Relaxed structures from a DFT study of the aqueous oxidation of the Si-Si bond of Si(GeH3)2(OH)-SiH3 (a cluster model of SiGe) by H2O2; 3 further explicit waters, multistep oxidation

They can include metastable forms and fragments. Learned potentials proposed many of the starting structures.

The reactants' complex (2 Ge, 18 H, 6 O and 2 Si atoms, singlet), relaxed in B3LYP-D4 in a continuum of water:
28
pbc="F F F"
O 1.427 -0.092 0.289
Si 0.261 -1.27 0.037
Ge 0.345 -1.878 -2.277
Ge -1.915 -0.478 0.676
Si 0.75 -3.171 1.337
O 0.614 2.853 -1.054
O 1.745 2.013 -1.35
O 1.368 1.06 2.671
O -1.308 1.775 -2.587
O -0.292 2.907 1.57
H 1.464 0.296 1.213
H 1.699 -2.539 -2.611
H 0.169 -0.673 -3.224
H -0.777 -2.893 -2.578
H -2.303 0.84 -0.028
H -1.972 -0.217 2.198
H -2.987 -1.535 0.334
H 2.081 -3.734 0.983
H 0.762 -2.83 2.787
H -0.281 -4.219 1.111
H -0.104 2.481 -1.642
H 1.622 1.237 -0.736
H 0.894 0.513 3.316
H 0.717 1.755 2.387
H -0.9 1.022 -3.047
H -1.912 1.36 -1.949
H -1.195 2.555 1.537
H 0.027 2.861 0.637

The products' complex (2 Ge, 18 H, 6 O and 2 Si atoms, singlet), relaxed in B3LYP-D4 in a continuum of water:
28
pbc="F F F"
O -0.115 -1.571 0.096
Si 0.015 -0.406 1.267
Ge -1.779 -0.798 2.802
Ge 2.204 -0.443 2.234
Si -1.182 2.332 0.236
O -0.149 1.087 0.568
O -0.5 0.856 -3.256
O 1.831 0.957 -1.834
O -1.981 -0.987 -1.871
O 2.02 -1.738 -1.473
H 0.691 -1.718 -0.483
H -1.794 0.277 3.907
H -1.621 -2.178 3.472
H -3.141 -0.763 2.077
H 3.264 -0.018 1.195
H 2.569 -1.852 2.746
H 2.286 0.534 3.426
H -1.523 3.043 1.492
H -0.491 3.255 -0.692
H -2.423 1.818 -0.389
H -1.004 1.684 -3.26
H -1.077 0.204 -2.784
H 0.993 0.971 -2.362
H 1.551 1.237 -0.948
H -1.362 -1.279 -1.162
H -2.178 -1.787 -2.381
H 2.825 -1.956 -0.98
H 2.074 -0.762 -1.645

An intermediate (2 Ge, 18 H, 6 O and 2 Si atoms, singlet), relaxed in B3LYP-D4 in a continuum of water:
28
pbc="F F F"
O -0.075 -1.627 -0.793
Si -0.59 -0.748 0.599
Ge 0.712 -2.288 2.148
Ge 0.563 1.178 1.491
Si -2.654 -1.28 1.588
O -1.338 0.459 -0.643
O -2.194 -0.198 -1.629
O 1.642 -0.373 -2.523
O 1.4 3.747 -1.207
O 0.165 1.702 -2.233
H 0.231 -2.531 -0.629
H 0.323 -2.195 3.656
H 0.596 -3.817 1.834
H 2.256 -2.05 2.162
H 2.019 1.226 0.964
H 0.659 1.029 3.028
H -0.055 2.572 1.213
H -2.552 -1.036 3.055
H -3.833 -0.515 1.091
H -2.969 -2.729 1.42
H -1.624 -0.943 -1.91
H -0.468 1.268 -1.521
H 1.591 -0.785 -3.4
H 1.066 -0.925 -1.936
H 1.27 3.732 -0.243
H 2.362 3.692 -1.326
H 0.665 2.482 -1.813
H 0.833 0.954 -2.441

An intermediate (2 Ge, 18 H, 6 O and 2 Si atoms, singlet), relaxed in B3LYP-D4 in a continuum of water:
28
pbc="F F F"
O -1.344 -0.233 -0.661
Si 0.496 -0.579 0.006
Ge 2.793 -0.577 0.988
Ge 1.246 -0.406 -2.278
Si -0.087 -2.733 0.732
O -0.992 1.29 1.467
O 0.342 0.767 1.11
O -3.335 -0.784 1.02
O 0.836 3.097 -0.419
O -1.404 2.182 -1.741
H -1.461 0.684 -1.062
H 3.729 -1.635 0.332
H 2.832 -0.904 2.509
H 3.564 0.767 0.852
H 2.292 -1.517 -2.533
H 1.97 0.94 -2.516
H 0.151 -0.538 -3.362
H 1.057 -3.646 0.463
H -1.3 -3.304 0.087
H -0.318 -2.723 2.204
H -1.011 1.073 2.416
H -2.093 -0.377 -0.013
H -3.049 -0.738 1.946
H -3.633 -1.699 0.898
H 0.705 3.901 0.106
H 0.826 2.365 0.232
H -2.177 2.708 -1.483
H -0.634 2.62 -1.299
